Relaxed structures from a DFT study of Al on Ti's site in a stack of orthorhombic Hf0.5Zr0.5O2 between TiN(111) electrodes

They can include metastable forms and reference structures, such as a clean host or a free molecule. Learned potentials proposed many of the starting structures, and made any amorphous part.

A periodic cell (AlHf36N60O144Ti79Zr36, net moment 1 μB), relaxed in r2SCAN:
356
Lattice="15.1531 0 0 0 10.5307 0 -2.4378 1.1262 24.9902" pbc="T T T"
Ti 8.762 0.149 0.004
Ti 11.787 0.085 0.004
Ti 1.112 2.75 0.039
Ti 4.097 2.844 0.021
Ti 10.168 2.764 0.025
Ti 1.102 8.023 0.041
Ti 4.11 8.113 0.013
Ti 10.248 8.088 0.006
Ti 2.679 0.172 0.079
Ti 2.668 5.433 0.071
N 10.229 6.297 1.005
N 1.122 1.02 1.14
N 10.262 1.021 1.093
N 13.264 1.046 1.1
N 4.164 1.082 1.123
N 7.197 1.086 1.052
N 2.609 3.675 1.136
N 5.659 3.723 1.074
N 8.703 3.697 1.067
N 11.734 3.662 1.073
N 14.75 3.667 1.097
N 1.128 6.29 1.136
N 4.156 6.343 1.12
N 7.184 6.347 1.069
N 13.248 6.296 1.075
N 2.612 8.942 1.143
N 8.704 8.941 1.074
N 11.752 8.916 1.104
N 14.764 8.941 1.124
N 5.665 8.982 1.095
Ti 8.703 7.187 2.237
Ti 2.632 1.946 2.339
Ti 8.703 1.935 2.277
Ti 11.75 1.931 2.283
Ti 14.753 1.915 2.318
Ti 5.665 1.953 2.267
Ti 13.252 4.53 2.288
Ti 1.124 4.561 2.324
Ti 4.154 4.57 2.312
Ti 7.193 4.554 2.263
Ti 10.23 4.588 2.256
Ti 2.632 7.208 2.335
Ti 5.671 7.223 2.263
Ti 11.734 7.192 2.279
Ti 14.758 7.173 2.317
Ti 1.112 9.826 2.328
Ti 4.168 9.841 2.319
Ti 7.192 9.828 2.267
Ti 10.227 9.837 2.308
Ti 13.256 9.787 2.312
N 5.675 0.199 3.514
N 8.717 0.18 3.514
N 11.741 0.17 3.538
N 7.186 2.814 3.495
N 10.225 2.809 3.518
N 13.247 2.806 3.549
N 8.717 5.443 3.494
N 11.735 5.435 3.512
N 5.673 5.456 3.511
N 4.151 8.072 3.547
N 7.2 8.08 3.502
N 10.231 8.056 3.522
N 2.63 0.169 3.569
N 14.755 0.172 3.571
N 1.121 2.798 3.566
N 4.15 2.809 3.552
N 2.634 5.433 3.566
N 14.757 5.43 3.556
N 1.112 8.069 3.572
N 13.236 8.06 3.559
Ti 7.203 1.039 4.713
Ti 8.698 3.684 4.712
Ti 7.203 6.318 4.71
Ti 13.234 6.308 4.741
Ti 8.722 8.944 4.72
Ti 1.124 1.038 4.843
Ti 4.145 1.045 4.788
Ti 13.219 1.033 4.801
Ti 10.227 1.06 4.779
Ti -0.368 3.667 4.77
Ti 2.647 3.695 4.823
Ti 5.664 3.676 4.756
Ti 11.701 3.69 4.779
Ti 1.136 6.31 4.827
Ti 4.149 6.306 4.788
Ti 10.215 6.312 4.78
Ti -0.403 8.951 4.804
Ti 2.652 8.954 4.815
Ti 5.675 8.955 4.757
Ti 11.723 8.971 4.811
N 5.717 1.945 5.938
N 8.711 1.927 5.935
N 7.2 4.579 5.876
N 5.68 7.208 5.927
N 8.702 7.186 5.936
N 10.209 9.815 5.945
N 7.197 9.869 5.909
N -0.411 1.922 6.002
N 2.656 1.897 6.013
N 11.728 1.964 5.98
N 4.171 4.54 5.989
N 1.138 4.557 5.982
N 10.259 4.585 5.983
N 13.217 4.603 5.984
N 11.711 7.123 6.041
N -0.419 7.19 5.988
N 2.649 7.166 5.991
N 1.107 9.829 6.008
N 4.175 9.816 5.956
N 13.183 9.855 6.014
Ti 7.243 2.874 7.024
Ti 5.733 5.429 7.002
Ti 7.203 8.118 6.996
Ti 5.654 10.744 7.028
Ti 1.111 2.826 7.141
Ti 4.227 2.787 7.147
Ti 10.217 2.817 7.104
Ti 13.281 2.855 7.082
Ti -0.375 5.434 7.085
Ti 8.674 5.399 7.053
Ti 1.099 8.084 7.135
Ti 4.207 8.097 7.113
Ti 10.19 8.086 7.104
Ti 13.253 8.108 7.102
Ti -0.485 10.693 7.129
Ti 8.709 10.69 7.054
Ti 11.639 10.781 7.116
Ti 2.671 5.38 7.17
Al 11.908 5.48 7.186
Ti 2.696 10.619 7.174
O 5.825 9.019 8.131
O 5.848 3.689 8.192
O 7.126 6.372 8.157
O 1.234 1.109 8.34
O -0.569 3.559 8.436
O 8.698 3.623 8.431
O 1.169 6.404 8.356
O -0.553 8.803 8.415
O 4.245 0.934 8.487
O 9.927 1.034 8.502
O 8.699 8.848 8.455
O 9.764 6.329 8.588
Zr 10.445 4.515 9.549
Zr 2.679 2.273 9.551
Zr 0.751 4.729 9.576
Zr 2.617 7.557 9.574
Zr 10.45 9.761 9.574
Zr 0.715 10 9.576
Zr 8.095 1.854 9.732
Zr 13.114 1.701 9.827
Zr 4.926 4.432 9.843
Zr 13.067 7.011 9.807
Zr 8.094 7.091 9.785
Zr 4.839 9.653 9.794
O 6.66 0.598 10.612
O 6.642 3.171 10.727
O 11.737 3.209 10.658
O 6.646 5.835 10.705
O 6.582 8.454 10.716
O 11.692 8.462 10.708
O 11.702 0.56 10.825
O 11.678 5.827 10.816
O 1.777 0.732 11.006
O 1.37 3.278 10.98
O -0.83 5.543 10.998
O 1.757 5.99 11.034
O 1.303 8.563 11.02
O 9.168 0.503 11.087
O 9.204 3.133 11.114
O 9.156 5.773 11.133
O -0.814 10.796 11.077
O 4.006 2.911 11.162
O 9.154 8.375 11.179
O 3.937 8.161 11.258
O 14.022 2.787 11.448
O 13.972 8.031 11.476
O 4.382 5.428 11.649
O 4.38 10.701 11.598
Hf 7.726 9.745 11.938
Hf 5.529 1.801 12.004
Hf 10.566 1.848 12.04
Hf 12.896 4.412 12.018
Hf 7.744 4.469 11.975
Hf 5.502 7.085 12.027
Hf 10.568 7.106 12.07
Hf 12.886 9.673 12.052
Hf 0.474 1.793 12.206
Hf 2.699 4.449 12.174
Hf 0.453 7.066 12.215
Hf 2.696 9.706 12.159
O 6.886 0.665 13.242
O 11.892 0.622 13.316
O 6.454 3.294 13.266
O 11.511 3.268 13.268
O 6.887 5.932 13.275
O 11.899 5.885 13.307
O 11.502 8.534 13.298
O 6.45 8.57 13.264
O 1.425 3.166 13.472
O 1.758 5.796 13.5
O 1.418 8.429 13.488
O 1.76 11.066 13.49
O 9.52 1.366 13.786
O 8.849 3.991 13.753
O 9.528 6.628 13.821
O 8.833 9.269 13.759
O -0.614 1.279 13.924
O 4.525 1.407 13.908
O -1.262 3.972 13.854
O 3.768 3.953 13.937
O -0.619 6.539 13.929
O 4.528 6.68 13.943
O -1.266 9.238 13.875
O 3.762 9.23 13.946
Zr 7.83 2.238 14.569
Zr 12.884 2.206 14.611
Zr 10.506 4.842 14.593
Zr 5.452 4.868 14.565
Zr 7.825 7.511 14.567
Zr 12.885 7.474 14.624
Zr 5.444 10.131 14.559
Zr 10.491 10.11 14.592
Zr 2.831 2.167 14.728
Zr 2.823 7.437 14.736
Zr 0.383 4.789 14.758
Zr 0.391 10.06 14.755
O 6.479 3.488 15.849
O 6.857 0.844 15.854
O 11.874 0.849 15.897
O 11.516 3.476 15.869
O 6.865 6.106 15.865
O 11.876 6.111 15.89
O 11.509 8.745 15.877
O 6.469 8.752 15.852
O 1.759 0.857 16.012
O 1.425 3.478 16.033
O 1.758 6.123 16.019
O 1.419 8.747 16.041
O 8.87 2.817 16.345
O 8.863 8.083 16.349
O -1.233 2.805 16.401
O 4.438 5.427 16.37
O 9.496 5.426 16.384
O -1.24 8.065 16.416
O 4.435 10.698 16.365
O 9.483 10.704 16.375
O 3.821 2.807 16.457
O -0.629 5.436 16.494
O 3.815 8.075 16.464
O -0.63 10.702 16.494
Hf 5.499 1.892 17.106
Hf 10.508 1.897 17.139
Hf 7.825 4.521 17.132
Hf 5.496 7.157 17.102
Hf 10.51 7.165 17.128
Hf 7.816 9.792 17.129
Hf 2.798 4.539 17.22
Hf 12.854 4.516 17.166
Hf 2.8 9.803 17.221
Hf 12.849 9.785 17.17
Hf 0.411 1.894 17.258
Hf 0.411 7.16 17.267
O 6.496 3.232 18.405
O 11.499 3.265 18.434
O 6.825 5.876 18.434
O 11.853 5.896 18.442
O 6.48 8.504 18.422
O 11.496 8.524 18.434
O 6.821 11.143 18.443
O 1.739 5.816 18.526
O 1.74 11.086 18.518
O 11.845 11.157 18.454
O 1.43 3.189 18.588
O 1.434 8.455 18.593
O 4.435 1.348 18.795
O 4.431 6.616 18.783
O 9.467 1.384 18.884
O -1.271 3.981 18.913
O 3.82 3.96 18.925
O 8.829 3.994 18.927
O 9.468 6.634 18.869
O -1.272 9.249 18.916
O 3.817 9.234 18.935
O 8.828 9.265 18.893
O -0.631 1.349 19.006
O -0.628 6.614 19.013
Zr 7.826 2.224 19.742
Zr 12.858 2.243 19.722
Zr 5.445 4.868 19.669
Zr 10.473 4.891 19.697
Zr 7.829 7.475 19.706
Zr 12.853 7.512 19.719
Zr 5.434 10.146 19.69
Zr 10.459 10.146 19.709
Zr 2.869 2.163 19.774
Zr 0.373 4.811 19.791
Zr 2.881 7.427 19.778
Zr 0.376 10.077 19.784
O 1.69 0.95 21.038
O 6.423 3.547 20.998
O 11.405 3.541 21.061
O 4.192 5.773 21.117
O 6.759 6.149 21.102
O 1.696 6.214 21.054
O 11.872 6.172 21.062
O 6.416 8.787 21.066
O 11.432 8.815 21.058
O 4.178 11.036 21.139
O 6.731 11.427 21.106
O 11.894 11.442 21.087
O 1.401 3.59 21.238
O 1.391 8.852 21.237
O 8.911 8.2 21.336
O -1.27 2.973 21.408
O 3.861 3.085 21.424
O 9.394 5.617 21.383
O -1.264 8.236 21.408
O 3.854 8.335 21.433
O 9.411 10.907 21.369
O 8.837 2.922 21.477
O -0.725 5.519 21.488
O -0.711 10.785 21.488
Hf 7.883 9.802 22.125
Hf 0.274 1.936 22.176
Hf 5.327 2.003 22.223
Hf 7.867 4.611 22.173
Hf 2.84 4.732 22.228
Hf 0.265 7.189 22.187
Hf 5.34 7.227 22.22
Hf 2.82 9.964 22.216
Hf 10.478 2.007 22.267
Hf 12.784 4.638 22.277
Hf 10.459 7.256 22.272
Hf 12.806 9.89 22.261
O 12.21 3.038 23.628
O 4.63 5.689 23.613
O 11.081 5.655 23.592
O 12.232 8.31 23.63
O 10.984 10.945 23.625
O 6.369 3.058 23.659
O 1.645 5.753 23.669
O 1.639 11.031 23.655
O 4.764 11.063 23.652
O 0.216 3.057 23.849
O 7.787 10.999 23.775
O 0.227 8.332 23.853
Ti 10.792 3.934 24.92
Ti 4.74 4.015 24.913
Ti 9.33 6.504 24.925
Ti 6.211 6.579 24.933
Ti 10.852 9.21 24.938
Ti 4.701 9.289 24.918
Ti 3.227 1.303 24.978
Ti 12.335 1.302 24.965
Ti 3.245 6.599 24.965
Ti 12.354 6.569 24.951

A periodic cell (AlHf36N60O144Ti79Zr36, net moment 1.1 μB), relaxed in r2SCAN:
356
Lattice="15.1531 0 0 0 10.5307 0 -2.4378 1.1262 24.9902" pbc="T T T"
Ti 11.788 0.085 0.006
Ti 8.763 0.15 0.005
Ti 1.113 2.75 0.04
Ti 4.098 2.844 0.021
Ti 10.169 2.764 0.025
Ti 1.103 8.024 0.042
Ti 4.111 8.113 0.014
Ti 10.249 8.088 0.007
Ti 2.679 0.172 0.08
Ti 2.67 5.433 0.072
N 10.231 6.298 1.006
N 1.124 1.02 1.141
N 10.263 1.021 1.094
N 13.265 1.046 1.101
N 4.165 1.082 1.124
N 7.198 1.086 1.053
N 2.61 3.675 1.138
N 5.659 3.723 1.075
N 8.705 3.698 1.067
N 11.735 3.662 1.074
N 14.752 3.668 1.098
N 1.129 6.291 1.138
N 4.157 6.343 1.121
N 7.186 6.347 1.069
N 13.249 6.296 1.077
N 2.613 8.942 1.144
N 8.706 8.941 1.075
N 11.754 8.916 1.105
N 14.765 8.942 1.125
N 5.666 8.983 1.096
Ti 8.705 7.187 2.238
Ti 2.633 1.947 2.34
Ti 8.704 1.934 2.278
Ti 11.751 1.932 2.285
Ti 14.754 1.915 2.32
Ti 5.667 1.954 2.268
Ti 13.254 4.531 2.289
Ti 1.125 4.561 2.325
Ti 4.156 4.57 2.313
Ti 7.195 4.554 2.263
Ti 10.233 4.588 2.256
Ti 2.634 7.208 2.336
Ti 5.672 7.223 2.264
Ti 11.736 7.193 2.279
Ti 14.76 7.174 2.318
Ti 1.114 9.827 2.329
Ti 4.169 9.841 2.321
Ti 7.193 9.828 2.268
Ti 10.229 9.837 2.309
Ti 13.258 9.787 2.314
N 5.676 0.199 3.515
N 8.719 0.18 3.515
N 11.743 0.17 3.538
N 7.188 2.814 3.496
N 10.226 2.809 3.519
N 8.719 5.443 3.495
N 11.736 5.435 3.512
N 5.674 5.457 3.512
N 4.153 8.072 3.549
N 7.202 8.08 3.503
N 10.233 8.056 3.524
N 2.631 0.169 3.57
N 14.757 0.172 3.572
N 1.123 2.798 3.568
N 4.151 2.809 3.554
N 13.248 2.806 3.55
N 2.636 5.432 3.567
N 14.759 5.43 3.557
N 1.114 8.069 3.573
N 13.238 8.06 3.56
Ti 7.204 1.039 4.714
Ti 8.7 3.684 4.712
Ti 7.204 6.318 4.711
Ti 13.235 6.308 4.742
Ti 8.724 8.946 4.721
Ti 1.126 1.038 4.844
Ti 4.147 1.045 4.789
Ti 13.221 1.033 4.801
Ti 10.229 1.06 4.78
Ti -0.367 3.667 4.771
Ti 2.649 3.696 4.824
Ti 5.666 3.676 4.758
Ti 11.702 3.69 4.781
Ti 1.138 6.31 4.828
Ti 4.151 6.307 4.79
Ti 10.217 6.312 4.781
Ti -0.401 8.952 4.805
Ti 2.654 8.954 4.816
Ti 5.677 8.955 4.758
Ti 11.724 8.971 4.813
N 5.718 1.945 5.939
N 8.713 1.928 5.937
N 7.203 4.58 5.877
N 5.682 7.208 5.928
N 8.704 7.186 5.937
N 10.209 9.816 5.947
N 7.198 9.869 5.91
N -0.409 1.921 6.004
N 2.658 1.897 6.014
N 11.73 1.964 5.981
N 4.173 4.54 5.991
N 1.141 4.557 5.983
N 10.259 4.585 5.979
N 13.218 4.604 5.986
N 11.713 7.122 6.043
N -0.417 7.19 5.988
N 2.65 7.165 5.992
N 1.109 9.829 6.009
N 4.177 9.816 5.958
N 13.185 9.856 6.014
Ti 7.245 2.874 7.025
Ti 5.735 5.43 7.003
Ti 7.205 8.118 6.997
Ti 5.656 10.743 7.029
Ti 1.113 2.827 7.142
Ti 4.229 2.787 7.148
Ti 10.22 2.823 7.105
Ti 13.283 2.855 7.082
Ti -0.373 5.433 7.084
Ti 8.678 5.397 7.055
Ti 1.101 8.084 7.136
Ti 4.208 8.097 7.114
Ti 10.192 8.086 7.106
Ti 13.255 8.109 7.102
Ti -0.483 10.692 7.128
Ti 8.71 10.691 7.056
Ti 11.64 10.781 7.115
Ti 2.673 5.38 7.172
Al 11.914 5.483 7.192
Ti 2.696 10.617 7.176
O 5.826 9.018 8.132
O 5.85 3.689 8.193
O 7.128 6.373 8.157
O 1.233 1.109 8.343
O -0.567 3.56 8.438
O 8.698 3.623 8.434
O 1.169 6.403 8.359
O -0.552 8.802 8.418
O 4.247 0.934 8.488
O 9.929 1.034 8.504
O 8.699 8.851 8.455
O 9.764 6.334 8.589
Zr 10.447 4.52 9.547
Zr 2.681 2.272 9.551
Zr 0.752 4.729 9.578
Zr 2.618 7.558 9.575
Zr 10.448 9.763 9.577
Zr 0.716 10 9.578
Zr 8.096 1.857 9.733
Zr 13.113 1.709 9.829
Zr 4.926 4.435 9.843
Zr 13.069 7.016 9.807
Zr 8.094 7.093 9.787
Zr 4.841 9.655 9.795
O 6.662 0.6 10.614
O 6.643 3.174 10.729
O 11.738 3.213 10.66
O 6.647 5.837 10.705
O 6.584 8.455 10.718
O 11.695 8.467 10.71
O 11.702 0.564 10.825
O 11.68 5.832 10.818
O 1.777 0.732 11.007
O 1.374 3.279 10.98
O -0.829 5.549 10.995
O 1.758 5.99 11.036
O 1.305 8.565 11.02
O 9.169 0.506 11.088
O 9.204 3.136 11.116
O 9.156 5.777 11.135
O -0.814 10.802 11.076
O 4.007 2.914 11.162
O 9.157 8.38 11.176
O 3.938 8.164 11.259
O 14.025 2.794 11.447
O 13.973 8.036 11.48
O 4.383 5.43 11.649
O 4.38 10.704 11.597
Hf 7.727 9.748 11.94
Hf 5.53 1.803 12.005
Hf 10.567 1.852 12.041
Hf 12.897 4.417 12.018
Hf 7.745 4.472 11.976
Hf 5.503 7.087 12.028
Hf 10.569 7.11 12.07
Hf 12.888 9.677 12.052
Hf 0.475 1.795 12.207
Hf 2.701 4.452 12.176
Hf 0.455 7.069 12.216
Hf 2.698 9.708 12.16
O 6.887 0.668 13.244
O 11.894 0.627 13.316
O 6.455 3.297 13.268
O 11.513 3.273 13.269
O 6.889 5.935 13.276
O 11.901 5.889 13.308
O 11.504 8.538 13.299
O 6.452 8.573 13.265
O 1.427 3.168 13.472
O 1.76 5.798 13.502
O 1.419 8.432 13.489
O 1.761 11.069 13.491
O 9.521 1.37 13.787
O 8.85 3.994 13.755
O 9.53 6.632 13.822
O 8.835 9.272 13.758
O -0.613 1.283 13.924
O 4.526 1.409 13.908
O -1.261 3.976 13.853
O 3.77 3.956 13.938
O -0.617 6.542 13.93
O 4.529 6.683 13.943
O -1.265 9.242 13.878
O 3.763 9.233 13.947
Zr 7.832 2.241 14.57
Zr 12.885 2.21 14.612
Zr 10.507 4.846 14.594
Zr 5.454 4.871 14.566
Zr 7.827 7.513 14.567
Zr 12.886 7.478 14.624
Zr 5.446 10.134 14.56
Zr 10.493 10.114 14.592
Zr 2.833 2.169 14.73
Zr 2.824 7.44 14.737
Zr 0.384 4.792 14.759
Zr 0.393 10.063 14.757
O 6.858 0.847 15.855
O 11.876 0.852 15.898
O 6.48 3.491 15.851
O 11.518 3.479 15.87
O 6.866 6.109 15.865
O 11.878 6.114 15.891
O 11.511 8.748 15.878
O 6.471 8.755 15.853
O 1.76 0.86 16.013
O 1.427 3.482 16.034
O 1.76 6.126 16.02
O 1.421 8.75 16.042
O 8.872 2.82 16.347
O 8.865 8.087 16.349
O -1.23 2.808 16.401
O 4.44 5.431 16.37
O 9.498 5.429 16.385
O -1.238 8.068 16.416
O 4.436 10.701 16.366
O 9.485 10.707 16.376
O 3.823 2.81 16.458
O -0.627 5.44 16.496
O 3.817 8.079 16.464
O -0.628 10.706 16.495
Hf 5.501 1.895 17.108
Hf 10.51 1.899 17.14
Hf 7.827 4.523 17.134
Hf 5.498 7.16 17.103
Hf 10.512 7.168 17.129
Hf 7.818 9.795 17.131
Hf 2.8 4.542 17.221
Hf 12.855 4.52 17.167
Hf 2.802 9.807 17.223
Hf 12.851 9.788 17.17
Hf 0.413 1.898 17.259
Hf 0.413 7.163 17.269
O 6.498 3.235 18.407
O 11.501 3.268 18.435
O 6.826 5.879 18.434
O 11.855 5.899 18.443
O 6.483 8.506 18.422
O 11.499 8.527 18.435
O 6.822 11.146 18.445
O 1.741 5.818 18.527
O 1.742 11.089 18.519
O 11.847 11.16 18.456
O 1.433 3.191 18.589
O 1.437 8.458 18.594
O 4.436 1.351 18.795
O 4.433 6.619 18.783
O 9.469 1.387 18.885
O -1.269 3.984 18.913
O 3.822 3.963 18.924
O 8.832 3.996 18.928
O 9.47 6.637 18.87
O 3.82 9.237 18.935
O -1.27 9.252 18.916
O 8.83 9.268 18.893
O -0.629 1.352 19.008
O -0.626 6.617 19.015
Zr 7.829 2.226 19.744
Zr 12.86 2.246 19.723
Zr 5.447 4.87 19.671
Zr 10.475 4.894 19.698
Zr 7.831 7.478 19.706
Zr 12.855 7.515 19.72
Zr 5.436 10.148 19.692
Zr 10.461 10.149 19.711
Zr 2.872 2.166 19.775
Zr 0.375 4.813 19.793
Zr 2.884 7.429 19.78
Zr 0.378 10.079 19.785
O 1.692 0.953 21.039
O 6.426 3.549 21
O 11.407 3.544 21.062
O 4.194 5.776 21.117
O 1.699 6.217 21.055
O 6.762 6.151 21.102
O 11.874 6.175 21.064
O 6.419 8.789 21.066
O 11.434 8.818 21.059
O 4.179 11.04 21.139
O 6.733 11.43 21.108
O 11.896 11.445 21.088
O 1.404 3.593 21.239
O 1.393 8.855 21.238
O 8.914 8.204 21.336
O -1.267 2.976 21.409
O 3.864 3.089 21.424
O 9.396 5.62 21.383
O -1.261 8.239 21.409
O 3.857 8.338 21.434
O 9.413 10.911 21.37
O 8.839 2.925 21.478
O -0.723 5.523 21.489
O -0.709 10.789 21.489
Hf 7.885 9.803 22.126
Hf 0.276 1.939 22.176
Hf 5.327 2.005 22.225
Hf 7.869 4.614 22.174
Hf 2.843 4.735 22.23
Hf 0.268 7.192 22.188
Hf 5.344 7.229 22.22
Hf 2.823 9.966 22.218
Hf 10.481 2.01 22.269
Hf 12.786 4.641 22.278
Hf 10.461 7.259 22.275
Hf 12.808 9.893 22.262
O 12.211 3.04 23.629
O 4.626 5.687 23.613
O 11.082 5.657 23.593
O 12.234 8.311 23.631
O 10.985 10.946 23.626
O 6.37 3.057 23.66
O 1.644 5.754 23.67
O 1.641 11.031 23.656
O 4.765 11.062 23.652
O 7.789 11 23.776
O 0.217 3.057 23.851
O 0.229 8.332 23.854
Ti 10.793 3.935 24.922
Ti 4.74 4.014 24.914
Ti 9.333 6.504 24.926
Ti 6.212 6.581 24.931
Ti 10.854 9.21 24.939
Ti 4.703 9.289 24.919
Ti 3.229 1.304 24.979
Ti 12.337 1.302 24.966
Ti 3.246 6.598 24.966
Ti 12.356 6.57 24.953
